Relaxed crystal structures

WO3 (P-3m1), relaxed in r2SCAN:
{"group": "P-3m1", "cell": {"a": 10.006, "c": 3.952}, "sites": [["W", "6i", 0.2107, 0.7893, 0.0726], ["O", "6i", 0.2101, 0.7899, 0.5136], ["O", "6i", 0.419, 0.581, 0.0135], ["O", "6g", 0.2742, 0, 0]]}

WMoO6 (P-1), relaxed in r2SCAN:
{"group": "P-1", "cell": {"a": 7.66, "b": 7.389, "c": 7.517, "alpha": 88.95, "beta": 88.75, "gamma": 88.92}, "sites": [["Mo", "2i", 0.2181, 0.0089, 0.28], ["W", "2i", 0.2857, 0.508, 0.2269], ["Mo", "2i", 0.2135, 0.5154, 0.7309], ["W", "2i", 0.2813, 0.0147, 0.7747], ["O", "2i", 0.0042, 0.0375, 0.7164], ["O", "2i", -0.0039, 0.4634, 0.7783], ["O", "2i", 0.2104, 0.7518, 0.7821], ["O", "2i", 0.2219, 0.0352, 0.0037], ["O", "2i", 0.2107, 0.2516, 0.2868], ["O", "2i", 0.2169, 0.5335, 0.4962], ["O", "2i", 0.2813, 0.4629, 0.9951], ["O", "2i", 0.2891, 0.2518, 0.7141], ["O", "2i", 0.2753, 0.9625, 0.5036], ["O", "2i", 0.287, 0.7519, 0.2152], ["O", "2i", 0.5046, 0.4602, 0.2777], ["O", "2i", 0.4948, 0.0387, 0.2173]]}

MoO3 (P4/nmm), relaxed in r2SCAN:
{"group": "P4/nmm", "origin": 2, "cell": {"a": 5.249, "c": 4.127}, "sites": [["Mo", "2c", 0.25, 0.25, 0.0867], ["O", "2c", 0.25, 0.25, 0.4979], ["O", "4d", 0, 0, 0]]}

CrW5O18 (P21), relaxed in r2SCAN:
{"group": "P2_1", "cell": {"a": 5.253, "b": 5.15, "c": 24.557, "beta": 82.29}, "sites": [["W", "2a", 0.2395, 0.265, 0.0125], ["W", "2a", 0.1599, 0.2483, 0.173], ["W", "2a", 0.6808, 0.7488, 0.1474], ["W", "2a", 0.0787, 0.2578, 0.3362], ["W", "2a", 0.5984, 0.7546, 0.3076], ["Cr", "2a", 0.6158, 0.7899, 0.4637], ["O", "2a", 0.4595, 0.5403, 0.011], ["O", "2a", 0.9505, 0.463, 0.011], ["O", "2a", 0.2069, 0.1861, 0.0821], ["O", "2a", 0.7138, 0.8272, 0.0778], ["O", "2a", 0.4597, 0.4739, 0.1492], ["O", "2a", 0.9682, 0.5486, 0.1493], ["O", "2a", 0.8715, 0.0479, 0.1714], ["O", "2a", 0.3814, 0.9731, 0.1714], ["O", "2a", 0.1272, 0.3265, 0.2425], ["O", "2a", 0.6334, 0.6801, 0.2383], ["O", "2a", 0.3066, 0.5345, 0.3343], ["O", "2a", 0.7936, 0.4737, 0.3343], ["O", "2a", 0.8752, 0.9694, 0.3118], ["O", "2a", 0.3718, 0.0295, 0.3118], ["O", "2a", 0.0413, 0.1793, 0.4043], ["O", "2a", 0.5376, 0.8423, 0.4046], ["O", "2a", 0.6054, 1.0746, 0.5031], ["O", "2a", 0.8891, 0.6714, 0.4581]]}

TaW5TcO21 (P1), relaxed in r2SCAN:
{"group": "P1", "cell": {"a": 5.298, "b": 5.209, "c": 14.461, "alpha": 82.91, "beta": 84.45, "gamma": 90.28}, "sites": [["W", "1a", 0.9934, 0.9908, 0.0231], ["W", "1a", 0.9164, 0.9223, 0.2899], ["Ta", "1a", 0.862, 0.7873, 0.5518], ["W", "1a", 0.5036, 0.5054, 0.9783], ["W", "1a", 0.4334, 0.4343, 0.2543], ["W", "1a", 0.3779, 0.3117, 0.5249], ["Tc", "1a", 1.012, 0.0695, 0.7529], ["O", "1a", 0.2293, 0.2752, 0.9817], ["O", "1a", 0.7481, 0.7396, 0.021], ["O", "1a", 0.7428, 0.248, 0.9793], ["O", "1a", 0.2523, 0.7632, 0.0228], ["O", "1a", 0.1701, 0.0313, 0.5256], ["O", "1a", 0.5654, 0.5836, 0.5721], ["O", "1a", 0.6606, 0.1095, 0.5396], ["O", "1a", 0.0851, 0.505, 0.5624], ["O", "1a", 0.1416, 0.1816, 0.2941], ["O", "1a", 0.7197, 0.6323, 0.2532], ["O", "1a", 0.6356, 0.1173, 0.2905], ["O", "1a", 0.2089, 0.6961, 0.2572], ["O", "1a", 0.9546, 0.0289, 0.1431], ["O", "1a", 0.4512, 0.3854, 0.1374], ["O", "1a", 0.8851, 0.7937, 0.4118], ["O", "1a", 0.4166, 0.4275, 0.4055], ["O", "1a", 0.5292, 0.6362, 0.8643], ["O", "1a", 0.8868, 0.8396, 0.6887], ["O", "1a", 0.297, 0.1727, 0.6938], ["O", "1a", 0.0486, 0.9455, 0.8665], ["O", "1a", 0.8161, 0.3178, 0.7543]]}

TaW2MoTcO15 (P-1), relaxed in r2SCAN:
{"group": "P-1", "cell": {"a": 5.224, "b": 5.226, "c": 20.948, "alpha": 93.09, "beta": 79.04, "gamma": 90.5}, "sites": [["Ta", "2i", 0.1636, 0.2383, 0.0993], ["W", "2i", 0.6957, 0.7412, 0.0818], ["Tc", "2i", 0.2557, 0.5857, 0.241], ["Mo", "2i", 0.3183, 0.7188, 0.4223], ["W", "2i", 0.8404, 0.2113, 0.3891], ["O", "2i", 0.4893, 0.4643, 0.0772], ["O", "2i", 0.859, 0.0437, 0.1159], ["O", "2i", -0.0414, 0.5592, 0.1079], ["O", "2i", 0.4019, 0.9582, 0.0847], ["O", "2i", 0.1645, 0.2367, 0.0025], ["O", "2i", 0.2181, 0.3003, 0.1915], ["O", "2i", 0.4991, 0.7317, 0.1883], ["O", "2i", 0.3795, 0.5722, 0.3108], ["O", "2i", -0.0026, 0.7793, 0.2522], ["O", "2i", 0.5695, 0.9951, 0.3845], ["O", "2i", 0.0803, 0.4676, 0.4256], ["O", "2i", 0.0766, 0.9579, 0.3925], ["O", "2i", 0.5949, 0.5083, 0.4179], ["O", "2i", 0.2684, 0.8329, 0.5024], ["O", "2i", 0.9354, 0.3101, 0.311]]}

TaW2MoTcO15 (P21), relaxed in r2SCAN:
{"group": "P2_1", "cell": {"a": 5.3, "b": 5.199, "c": 20.948, "beta": 95.66}, "sites": [["W", "2a", 0.2486, 0.022, 0.0109], ["Ta", "2a", 0.3352, 0.968, 0.191], ["W", "2a", 0.8354, 0.4802, 0.1709], ["Tc", "2a", 0.6091, 0.3231, 0.3256], ["Mo", "2a", 0.242, 0.8585, 0.4806], ["O", "2a", 0.4692, 0.285, 0.0127], ["O", "2a", 0.9617, 0.2069, 0.013], ["O", "2a", 0.6313, 0.2008, 0.1692], ["O", "2a", 0.0476, 0.7741, 0.2021], ["O", "2a", 0.1291, 0.2892, 0.1773], ["O", "2a", 0.5622, 0.6881, 0.1964], ["O", "2a", 0.289, 0.9268, 0.0932], ["O", "2a", 0.8038, 0.5633, 0.0884], ["O", "2a", 0.4338, 0.0763, 0.2816], ["O", "2a", 0.8556, 0.3995, 0.2809], ["O", "2a", 0.7227, 0.232, 0.4004], ["O", "2a", 0.4215, 0.5776, 0.331], ["O", "2a", 0.9863, 0.6265, 0.483], ["O", "2a", 0.4971, 0.6222, 0.4831], ["O", "2a", 0.2119, 0.9612, 0.4043]]}

TaW3TcO15 (P21), relaxed in r2SCAN:
{"group": "P2_1", "cell": {"a": 5.284, "b": 5.207, "c": 20.97, "beta": 95.4}, "sites": [["W", "2a", 0.2482, 0.022, 0.011], ["Ta", "2a", 0.3311, 0.9704, 0.1914], ["W", "2a", 0.8315, 0.4816, 0.1711], ["Tc", "2a", 0.5999, 0.3233, 0.3259], ["W", "2a", 0.2435, 0.8866, 0.483], ["O", "2a", 0.4673, 0.2867, 0.012], ["O", "2a", 0.9591, 0.2057, 0.0122], ["O", "2a", 0.6298, 0.2004, 0.1697], ["O", "2a", 0.0422, 0.7767, 0.2019], ["O", "2a", 0.1279, 0.2921, 0.1792], ["O", "2a", 0.5562, 0.6879, 0.1955], ["O", "2a", 0.2861, 0.9323, 0.0935], ["O", "2a", 0.8041, 0.5604, 0.0885], ["O", "2a", 0.4347, 0.0698, 0.2822], ["O", "2a", 0.8446, 0.4064, 0.281], ["O", "2a", 0.7189, 0.2423, 0.401], ["O", "2a", 0.4029, 0.5708, 0.3302], ["O", "2a", 0.9919, 0.6232, 0.4845], ["O", "2a", 0.4938, 0.618, 0.4844], ["O", "2a", 0.215, 0.9734, 0.4048]]}

TaW5TcO21 (P21), no spin, relaxed in r2SCAN:
{"group": "P2_1", "cell": {"a": 5.29, "b": 5.19, "c": 28.761, "beta": 94.28}, "sites": [["W", "2a", 0.2475, 0.022, 0.0081], ["Ta", "2a", 0.3171, 0.971, 0.1393], ["W", "2a", 0.8191, 0.4827, 0.1243], ["Tc", "2a", 0.5764, 0.3257, 0.2371], ["W", "2a", 0.1991, 0.8654, 0.3516], ["W", "2a", 0.7094, 0.3682, 0.3754], ["W", "2a", 0.2442, 0.8759, 0.489], ["O", "2a", 0.4664, 0.2876, 0.009], ["O", "2a", 0.9584, 0.2061, 0.0092], ["O", "2a", 0.6177, 0.2006, 0.1233], ["O", "2a", 0.0271, 0.7777, 0.1471], ["O", "2a", 0.1148, 0.293, 0.1298], ["O", "2a", 0.542, 0.6881, 0.1426], ["O", "2a", 0.2797, 0.9305, 0.068], ["O", "2a", 0.7967, 0.5635, 0.0643], ["O", "2a", 0.4114, 0.0737, 0.2053], ["O", "2a", 0.8262, 0.4049, 0.2046], ["O", "2a", 0.686, 0.2432, 0.2919], ["O", "2a", 0.3826, 0.5766, 0.2399], ["O", "2a", 0.9346, 0.6269, 0.3518], ["O", "2a", 0.9664, 0.1321, 0.3736], ["O", "2a", 0.4475, 0.6105, 0.3511], ["O", "2a", 0.4633, 0.1165, 0.373], ["O", "2a", 0.1755, 0.9608, 0.2949], ["O", "2a", 0.7289, 0.4513, 0.4338], ["O", "2a", 0.2277, 0.7913, 0.4303], ["O", "2a", 0.0299, 0.5916, 0.5101], ["O", "2a", 0.5203, 0.6344, 0.5102]]}

TaW2MoTcO15 (P-1), relaxed in r2SCAN:
{"group": "P-1", "cell": {"a": 5.332, "b": 5.215, "c": 20.94, "alpha": 85.64, "beta": 97.52, "gamma": 90.61}, "sites": [["W", "2i", 0.3035, 0.7435, 0.1035], ["W", "2i", 0.7986, 0.2523, 0.0801], ["Ta", "2i", 0.4173, 0.6247, 0.2851], ["Mo", "2i", 0.9168, 0.1479, 0.2622], ["Tc", "2i", 0.7321, 0.9258, 0.4214], ["O", "2i", 0.6977, 0.8854, 0.2611], ["O", "2i", 0.1274, 0.4347, 0.2959], ["O", "2i", 0.1957, 0.9584, 0.2659], ["O", "2i", 0.6431, 0.358, 0.2912], ["O", "2i", 0.5363, 0.9979, 0.1062], ["O", "2i", 0.0815, 0.4484, 0.0768], ["O", "2i", 0.0285, 0.9394, 0.1038], ["O", "2i", 0.5756, 0.5081, 0.0794], ["O", "2i", 0.2575, 0.8199, 0.0019], ["O", "2i", 0.3506, 0.6215, 0.186], ["O", "2i", 0.8696, 0.2675, 0.1805], ["O", "2i", 0.508, 0.7324, 0.3743], ["O", "2i", 0.9571, 0.0226, 0.3729], ["O", "2i", 0.8691, 0.7527, 0.4872], ["O", "2i", 0.585, 0.1808, 0.4438]]}

TaW2MoTcO15 (R3c), relaxed in r2SCAN:
{"group": "R3c", "cell": {"a": 5.257, "c": 66.763}, "sites": [["Ta", "6a", 0, 0, 0.0037], ["Mo", "6a", 0, 0, 0.1038], ["Tc", "6a", 0, 0, 0.2028], ["W", "6a", 0, 0, 0.3038], ["W", "6a", 0, 0, 0.4036], ["O", "18b", 0.3452, 0.2413, 0.0178], ["O", "18b", 0.3342, 0.0971, 0.1162], ["O", "18b", 0.3276, 0.2271, 0.2165], ["O", "18b", 0.3326, 0.0878, 0.3163], ["O", "18b", 0.3354, 0.2383, 0.4161]]}
